Relaxed surfaces of SiAs4Te7 (P-3m1)

Miller indices refer to the conventional cell with roughly a = 4.1 Å, c = 23.3 Å. A slab's termination, or an adsorbate's site, needn't be the most stable one. Unless it was free, the lattice is the bulk crystal's, which may come from another functional.

A (0001) slab (4 As, 1 Si and 7 Te atoms), relaxed in r2SCAN+rVV10 with the first 6 atoms held:
12
Lattice="4.0543 0 0 -2.0271 3.5111 0 0 0 34.3344" pbc="T T F"
Si 0 0 12.235
Te 2.027 1.17 13.87
As 0 2.341 15.759
Te 0 0 17.339
Te 2.027 1.17 20.346
As 0 2.341 21.937
Te 0 0 7.14
As 2.027 1.17 8.702
Te 0 2.341 10.6
Te 0 0 23.767
As 2.027 1.17 25.613
Te 0 2.341 27.193

A (10-12) slab (32 As, 8 Si and 56 Te atoms), relaxed in r2SCAN+rVV10 with the first 36 atoms held:
96
Lattice="8.1086 0 0 0 24.1257 0 0 0 27.6964" pbc="T T F"
Te 0 7.079 11.73
Te 4.054 7.079 11.73
As 2.027 19.051 11.703
As 6.081 19.051 11.703
Te 2.027 3.862 11.975
Te 6.081 3.862 11.975
Te 0 17.198 12.362
Te 4.054 17.198 12.362
As 0 2.009 12.635
As 4.054 2.009 12.635
Te 2.027 13.981 12.607
Te 6.081 13.981 12.607
Te 2.027 23.987 13.204
Te 6.081 23.987 13.204
As 0 12.118 13.264
As 4.054 12.118 13.264
Te 2.027 10.019 13.848
Te 6.081 10.019 13.848
Si 0 22.082 13.848
Si 4.054 22.082 13.848
As 0 7.919 14.433
As 4.054 7.919 14.433
Te 2.027 20.177 14.492
Te 6.081 20.177 14.492
Te 2.027 6.057 15.089
Te 6.081 6.057 15.089
As 0 18.029 15.062
As 4.054 18.029 15.062
Te 0 2.84 15.334
Te 4.054 2.84 15.334
Te 2.027 16.176 15.721
Te 6.081 16.176 15.721
As 2.027 0.987 15.994
As 6.081 0.987 15.994
Te 0 12.959 15.966
Te 4.054 12.959 15.966
Te 2.022 12.157 7.124
Si 0.004 24.067 7.29
Te 1.972 22.344 7.824
Te 6.141 22.36 7.815
As 0.156 10.255 7.88
As 3.848 10.304 7.862
Te 2.02 8.392 8.232
Te 6.101 8.011 8.395
As 0.024 20.479 8.471
As 4.066 19.883 8.556
Te 0.023 5.106 8.681
Te 4.049 5.116 8.68
Te 2.004 18.309 9.033
Te 8.103 15.103 9.144
Te 6.1 18.276 9.064
Te 4.038 15.167 9.234
As 2.036 3.41 9.34
As 6.092 3.463 9.335
Te 4.055 0.875 9.825
Te 8.106 0.891 9.8
As 2.028 13.357 9.774
As 6.071 13.569 9.918
Te 4.052 11.024 10.407
Te 8.102 11.023 10.409
Si 2.078 23.263 10.389
Si 6.031 23.255 10.374
As 6.087 8.782 10.904
Te 4.056 21.173 11.099
As 2.03 9.151 11.22
Te 0.003 21.176 11.166
As 6.085 10.887 16.477
Te 4.057 22.987 16.531
Te 0.002 22.991 16.597
As 2.033 11.256 16.792
Te 4.047 9.015 17.287
Te 8.107 9.014 17.289
Si 1.976 20.908 17.323
Si 6.132 20.9 17.308
As 2.017 6.469 17.779
As 6.082 6.681 17.923
Te 4.051 19.147 17.896
Te 0 19.162 17.871
As 2.038 16.574 18.361
As 6.09 16.628 18.356
Te 8.093 4.871 18.462
Te 2.046 1.762 18.632
Te 4.049 4.935 18.553
Te 6.059 1.729 18.664
Te 4.078 14.931 19.016
Te 8.103 14.921 19.017
As 0.012 0.155 19.14
As 4.078 23.684 19.226
Te 2.047 12.026 19.301
Te 6.075 11.645 19.465
As 7.903 9.734 19.835
As 4.21 9.782 19.817
Te 2.087 21.804 19.882
Te 6.027 21.819 19.873
Si 4.059 20.096 20.407
Te 6.076 7.881 20.573

A (10-14) slab (16 As, 4 Si and 28 Te atoms), relaxed in r2SCAN+rVV10 with the first 24 atoms held:
48
Lattice="4.0543 0 0 0 27.0182 0 0 0 23.9503" pbc="T T F"
Te 2.027 2.536 10.129
As 0 0.577 10.308
Te 0 14.005 10.258
Te 2.027 25.373 10.326
As 2.027 12.038 10.431
As 2.027 7.68 10.52
Te 0 9.859 10.475
Si 0 23.368 10.475
As 0 19.14 10.643
Te 2.027 21.363 10.625
Te 0 5.713 10.693
Te 2.027 17.182 10.821
Te 0 0.711 13.129
Te 2.027 12.18 13.258
Te 0 23.548 13.325
As 2.027 25.77 13.307
As 0 10.213 13.431
As 0 5.855 13.519
Te 2.027 8.034 13.475
Si 2.027 21.543 13.475
As 2.027 17.315 13.642
Te 0 19.537 13.625
Te 2.027 3.888 13.692
Te 0 15.357 13.821
Te 0 0.164 7.259
Te 0 4.546 7.263
Te 2.027 15.965 7.335
Te 2.027 11.741 7.433
As 2.027 2.768 7.467
As 0 14.173 7.594
Te 0 23.214 7.738
Si 2.027 25.461 7.672
As 0 9.811 7.809
Te 2.027 7.629 7.851
Te 0 19.117 7.939
As 2.027 21.172 7.878
Te 2.027 25.794 16.011
As 2.027 8.081 16.141
Te 0 10.264 16.099
As 0 23.738 16.072
Te 2.027 21.697 16.212
Si 0 19.449 16.278
As 2.027 3.719 16.356
Te 0 6.152 16.517
As 0 15.124 16.483
Te 0 1.927 16.615
Te 2.027 13.347 16.687
Te 2.027 17.728 16.692
